Relaxed surfaces of GdMn2Ge2 (I4/mmm)

Miller indices refer to the conventional cell with roughly a = 4.1 Å, c = 11.1 Å. A slab's termination, or an adsorbate's site, needn't be the most stable one. Unless it was free, the lattice is the bulk crystal's, which may come from another functional.

A (103) slab (6 Gd, 12 Ge and 12 Mn atoms), relaxed in r2SCAN:
30
Lattice="4.0619 0 0 0 16.5071 0 0 0 22.217" pbc="T T F"
Mn 2.031 7.75 7.822
Mn 0 16.003 7.822
Ge 2.031 5.232 7.87
Ge 0 13.486 7.87
Gd 0 3.101 8.528
Gd 2.031 11.355 8.528
Ge 2.031 0.737 8.626
Ge 0 8.99 8.626
Mn 0 6.363 8.972
Mn 2.031 14.616 8.972
Mn 2.031 4.896 10.413
Mn 0 13.15 10.413
Ge 2.031 2.345 10.692
Ge 0 10.598 10.692
Gd 0 0 11.108
Gd 2.031 8.254 11.108
Ge 0 5.909 11.525
Ge 2.031 14.163 11.525
Mn 0 3.357 11.804
Mn 2.031 11.611 11.804
Mn 2.031 1.891 13.245
Mn 0 10.145 13.245
Ge 0 7.517 13.591
Ge 2.031 15.77 13.591
Gd 2.031 5.153 13.689
Gd 0 13.406 13.689
Ge 0 3.022 14.347
Ge 2.031 11.275 14.347
Mn 0 0.504 14.395
Mn 2.031 8.757 14.395

A (103) slab with H added as an adsorbate (12 Gd, 24 Ge, 1 H and 24 Mn atoms), relaxed in r2SCAN with the first 32 atoms held:
61
Lattice="8.1237 0 0 0 16.5071 0 0 0 22.217" pbc="T T F"
Ge 2.031 5.232 6.62
Ge 6.093 5.232 6.62
Mn 2.031 7.75 6.572
Mn 6.093 7.75 6.572
Ge 0 13.486 6.62
Ge 4.062 13.486 6.62
Mn 0 16.003 6.572
Mn 4.062 16.003 6.572
Gd 0 3.101 7.278
Gd 4.062 3.101 7.278
Gd 2.031 11.355 7.278
Gd 6.093 11.355 7.278
Ge 2.031 0.737 7.376
Ge 6.093 0.737 7.376
Ge 0 8.99 7.376
Ge 4.062 8.99 7.376
Mn 0 6.363 7.722
Mn 4.062 6.363 7.722
Mn 2.031 14.616 7.722
Mn 6.093 14.616 7.722
Mn 2.031 4.896 9.163
Mn 6.093 4.896 9.163
Mn 0 13.15 9.163
Mn 4.062 13.15 9.163
Ge 2.031 2.345 9.442
Ge 6.093 2.345 9.442
Ge 0 10.598 9.442
Ge 4.062 10.598 9.442
Gd 0 0 9.858
Gd 4.062 0 9.858
Gd 2.031 8.254 9.858
Gd 6.093 8.254 9.858
Ge 4.067 5.897 10.265
Ge 8.118 5.897 10.265
Ge 2.031 14.156 10.282
Ge 6.093 14.159 10.287
Mn 0 3.36 10.567
Mn 4.062 3.36 10.568
Mn 2.031 11.603 10.567
Mn 6.093 11.608 10.555
Mn 2.031 1.904 12.001
Mn 6.093 1.893 12.003
Mn 0.003 10.12 11.984
Mn 4.059 10.12 11.984
Ge 4.113 7.536 12.218
Ge 8.073 7.537 12.217
Gd 6.093 5.169 12.431
Ge 2.031 15.759 12.351
Ge 6.093 15.753 12.36
Gd 0.014 13.364 12.452
Gd 4.048 13.364 12.452
Gd 2.03 5.299 12.646
Ge 0.003 3.033 13.102
Ge 4.058 3.033 13.103
Ge 2.031 11.14 13.104
Ge 6.093 11.245 13.093
Mn 0.001 0.508 13.151
Mn 4.061 0.508 13.151
Mn 6.093 8.726 13.167
Mn 2.03 8.507 13.36
H 2.027 6.94 14.186

A (103) slab with H added as an adsorbate (12 Gd, 24 Ge, 1 H and 24 Mn atoms, net moment 0.1 μB), relaxed in r2SCAN with the first 32 atoms held:
61
Lattice="8.1237 0 0 0 16.5071 0 0 0 22.217" pbc="T T F"
Ge 2.031 5.232 6.62
Ge 6.093 5.232 6.62
Mn 2.031 7.75 6.572
Mn 6.093 7.75 6.572
Ge 0 13.486 6.62
Ge 4.062 13.486 6.62
Mn 0 16.003 6.572
Mn 4.062 16.003 6.572
Gd 0 3.101 7.278
Gd 4.062 3.101 7.278
Gd 2.031 11.355 7.278
Gd 6.093 11.355 7.278
Ge 2.031 0.737 7.376
Ge 6.093 0.737 7.376
Ge 0 8.99 7.376
Ge 4.062 8.99 7.376
Mn 0 6.363 7.722
Mn 4.062 6.363 7.722
Mn 2.031 14.616 7.722
Mn 6.093 14.616 7.722
Mn 2.031 4.896 9.163
Mn 6.093 4.896 9.163
Mn 0 13.15 9.163
Mn 4.062 13.15 9.163
Ge 2.031 2.345 9.442
Ge 6.093 2.345 9.442
Ge 0 10.598 9.442
Ge 4.062 10.598 9.442
Gd 0 0 9.858
Gd 4.062 0 9.858
Gd 2.031 8.254 9.858
Gd 6.093 8.254 9.858
Ge 0 5.853 10.235
Ge 4.062 5.941 10.292
Ge 2.03 14.173 10.268
Ge 6.094 14.173 10.268
Mn 4.062 3.375 10.55
Mn 2.034 11.624 10.536
Mn 6.09 11.623 10.536
Mn 0 3.327 10.559
Mn 2.028 1.899 11.994
Mn 6.096 1.899 11.994
Mn 4.063 10.142 11.999
Mn 0.001 10.183 12.033
Ge 0 7.438 12.207
Ge 2.028 15.781 12.339
Ge 6.096 15.781 12.339
Gd 2.033 5.16 12.443
Gd 6.09 5.161 12.443
Ge 4.062 7.553 12.43
Gd 0 13.431 12.436
Gd 4.062 13.44 12.425
Mn 0 0.516 13.147
Mn 4.062 0.509 13.143
Ge 0 3.034 13.105
Ge 4.062 3.024 13.093
Mn 1.936 8.785 13.144
Mn 6.189 8.785 13.146
Ge 2.054 11.313 13.063
Ge 6.071 11.313 13.064
H 0.006 9.242 13.546

A (103) slab with NH2 added as an adsorbate (12 Gd, 24 Ge, 2 H, 24 Mn and 1 N atoms, net moment 0.1 μB), relaxed in r2SCAN with the first 32 atoms held:
63
Lattice="8.1237 0 0 0 16.5071 0 0 0 22.217" pbc="T T F"
Ge 2.031 5.232 6.62
Ge 6.093 5.232 6.62
Mn 2.031 7.75 6.572
Mn 6.093 7.75 6.572
Ge 0 13.486 6.62
Ge 4.062 13.486 6.62
Mn 0 16.003 6.572
Mn 4.062 16.003 6.572
Gd 0 3.101 7.278
Gd 4.062 3.101 7.278
Gd 2.031 11.355 7.278
Gd 6.093 11.355 7.278
Ge 2.031 0.737 7.376
Ge 6.093 0.737 7.376
Ge 0 8.99 7.376
Ge 4.062 8.99 7.376
Mn 0 6.363 7.722
Mn 4.062 6.363 7.722
Mn 2.031 14.616 7.722
Mn 6.093 14.616 7.722
Mn 2.031 4.896 9.163
Mn 6.093 4.896 9.163
Mn 0 13.15 9.163
Mn 4.062 13.15 9.163
Ge 2.031 2.345 9.442
Ge 6.093 2.345 9.442
Ge 0 10.598 9.442
Ge 4.062 10.598 9.442
Gd 0 0 9.858
Gd 4.062 0 9.858
Gd 2.031 8.254 9.858
Gd 6.093 8.254 9.858
Ge 0 5.905 10.28
Ge 4.062 5.905 10.285
Ge 2.034 14.147 10.263
Ge 6.089 14.147 10.263
Mn 0 3.354 10.563
Mn 4.062 3.355 10.554
Mn 2.032 11.612 10.569
Mn 6.092 11.612 10.569
Mn 2.024 1.872 11.986
Mn 6.1 1.872 11.986
Mn 4.062 10.144 12
Mn 0 10.155 12.002
Ge 2.082 15.797 12.205
Ge 6.042 15.797 12.205
Gd 2.017 5.116 12.45
Gd 6.106 5.116 12.45
Ge 0 7.507 12.352
Ge 4.062 7.502 12.357
Gd 4.062 13.42 12.428
Gd 0 13.55 12.713
Ge 0 2.901 13.102
Ge 4.062 2.996 13.094
Ge 2.033 11.283 13.104
Ge 6.091 11.283 13.104
Mn 4.062 0.476 13.16
Mn 2.031 8.76 13.15
Mn 6.093 8.76 13.15
Mn 0 0.267 13.402
N 0 15.061 14.582
H 0.814 14.995 15.188
H 7.309 14.995 15.187

A (103) slab (12 Gd, 24 Ge and 24 Mn atoms), relaxed in r2SCAN with the first 32 atoms held:
60
Lattice="8.1237 0 0 0 16.5071 0 0 0 22.217" pbc="T T F"
Ge 2.031 5.232 6.62
Ge 6.093 5.232 6.62
Mn 2.031 7.75 6.572
Mn 6.093 7.75 6.572
Ge 0 13.486 6.62
Ge 4.062 13.486 6.62
Mn 0 16.003 6.572
Mn 4.062 16.003 6.572
Gd 0 3.101 7.278
Gd 4.062 3.101 7.278
Gd 2.031 11.355 7.278
Gd 6.093 11.355 7.278
Ge 2.031 0.737 7.376
Ge 6.093 0.737 7.376
Ge 0 8.99 7.376
Ge 4.062 8.99 7.376
Mn 0 6.363 7.722
Mn 4.062 6.363 7.722
Mn 2.031 14.616 7.722
Mn 6.093 14.616 7.722
Mn 2.031 4.896 9.163
Mn 6.093 4.896 9.163
Mn 0 13.15 9.163
Mn 4.062 13.15 9.163
Ge 2.031 2.345 9.442
Ge 6.093 2.345 9.442
Ge 0 10.598 9.442
Ge 4.062 10.598 9.442
Gd 0 0 9.858
Gd 4.062 0 9.858
Gd 2.031 8.254 9.858
Gd 6.093 8.254 9.858
Ge 0 5.908 10.274
Ge 4.062 5.908 10.274
Ge 2.031 14.161 10.274
Ge 6.093 14.161 10.274
Mn 0 3.355 10.556
Mn 4.062 3.355 10.555
Mn 2.031 11.609 10.554
Mn 6.093 11.609 10.554
Mn 2.03 1.887 11.996
Mn 6.093 1.887 11.996
Mn 0 10.141 11.994
Mn 4.062 10.141 11.994
Ge 0 7.514 12.341
Ge 4.062 7.514 12.342
Ge 2.031 15.766 12.344
Ge 6.092 15.766 12.344
Gd 2.031 5.15 12.439
Gd 6.093 5.15 12.439
Gd 0 13.401 12.439
Gd 4.062 13.401 12.439
Mn 0 0.498 13.149
Mn 4.062 0.498 13.149
Ge 0 3.016 13.1
Ge 4.062 3.016 13.099
Mn 2.031 8.753 13.148
Mn 6.093 8.752 13.148
Ge 2.031 11.27 13.097
Ge 6.093 11.27 13.097
